Relaxed structures: Ag(001) on TaN(11−20) (ε-TaN structure)

The metal film is strained to fit the substrate, and the learned potential PET-MAD placed it. DFT then relaxed the substrate's upper half and the film's two nearest planes, with the rest of the film rigid.

The substrate's slab alone (36 N and 36 Ta atoms), relaxed in r2SCAN+rVV10:
72
Lattice="0 8.7128 0 -8.9876 0 0 0 0 28.738" pbc="T T F"
N -7.264 0 5.5
N -1.728 0 5.5
N -7.264 2.904 5.5
N -1.728 2.905 5.5
N -7.264 5.808 5.5
N -1.728 5.809 5.5
Ta -6.167 1.452 6.363
Ta -2.825 1.452 6.363
Ta -6.167 4.356 6.363
Ta -2.825 4.356 6.363
Ta -6.167 7.26 6.363
Ta -2.825 7.261 6.363
N -4.496 0 6.464
Ta -0.002 0 6.491
N -4.496 2.904 6.464
Ta -0.002 2.905 6.491
N -4.496 5.808 6.464
Ta -0.002 5.809 6.491
Ta -4.494 0 8.682
Ta -4.494 2.904 8.682
Ta -4.494 5.808 8.682
Ta -7.449 1.452 8.846
Ta -1.54 1.452 8.845
Ta -7.449 4.356 8.846
Ta -1.54 4.356 8.845
Ta -7.449 7.26 8.846
Ta -1.54 7.26 8.845
N -0.001 0 9.249
N -0.001 2.904 9.249
N -0.001 5.808 9.249
N -6.259 0 9.819
N -2.729 0 9.819
N -6.259 2.904 9.819
N -2.729 2.904 9.819
N -6.259 5.809 9.819
N -2.729 5.809 9.819
Ta -0.001 0 11.334
Ta -0.001 2.904 11.334
Ta -0.001 5.808 11.334
Ta -5.989 1.452 11.402
Ta -2.999 1.452 11.402
Ta -5.989 4.356 11.402
Ta -2.999 4.356 11.402
Ta -5.989 7.261 11.402
Ta -2.999 7.261 11.402
N -4.494 0 12.217
N -4.494 2.904 12.217
N -4.494 5.809 12.217
N -7.25 0 12.343
N -1.74 0 12.343
N -7.25 2.904 12.343
N -1.74 2.904 12.343
N -7.25 5.808 12.343
N -1.74 5.808 12.343
Ta -7.453 1.452 13.95
Ta -7.453 4.356 13.95
Ta -7.453 7.26 13.95
Ta -4.495 1.451 14.003
Ta -1.536 1.452 13.95
Ta -4.495 4.356 14.003
Ta -1.536 4.356 13.95
Ta -4.495 7.26 14.003
Ta -1.536 7.261 13.95
N -0.001 0 14.48
N -0.001 2.904 14.48
N -0.001 5.808 14.48
N -5.987 -0.001 14.605
N -3.003 -0.001 14.606
N -5.987 2.904 14.605
N -3.003 2.904 14.606
N -5.987 5.808 14.605
N -3.003 5.808 14.606

The strained film alone (40 Ag atoms), relaxed in r2SCAN+rVV10:
40
Lattice="0 8.7128 0 -8.9876 0 0 0 0 28.738" pbc="T T F"
Ag -0.268 0.058 16.565
Ag -6.559 0.93 16.565
Ag -3.863 1.801 16.565
Ag -1.167 2.672 16.565
Ag -7.458 3.544 16.565
Ag -4.762 4.415 16.565
Ag -2.065 5.286 16.565
Ag -8.357 6.157 16.565
Ag -5.661 7.029 16.565
Ag -2.964 7.9 16.565
Ag -4.76 0.058 18.685
Ag -2.064 0.929 18.685
Ag -8.355 1.801 18.685
Ag -5.659 2.672 18.685
Ag -2.963 3.543 18.685
Ag -0.266 4.414 18.685
Ag -6.558 5.286 18.685
Ag -3.862 6.157 18.685
Ag -1.165 7.028 18.685
Ag -7.457 7.899 18.685
Ag -0.265 0.058 20.849
Ag -6.556 0.929 20.849
Ag -3.86 1.8 20.849
Ag -1.164 2.672 20.849
Ag -7.455 3.543 20.849
Ag -4.759 4.414 20.849
Ag -2.063 5.285 20.849
Ag -8.354 6.157 20.849
Ag -5.658 7.028 20.849
Ag -2.961 7.899 20.849
Ag -4.759 0.058 22.886
Ag -2.063 0.929 22.886
Ag -8.354 1.8 22.886
Ag -5.658 2.672 22.886
Ag -2.961 3.543 22.886
Ag -0.265 4.414 22.886
Ag -6.556 5.285 22.886
Ag -3.86 6.157 22.886
Ag -1.164 7.028 22.886
Ag -7.455 7.899 22.886
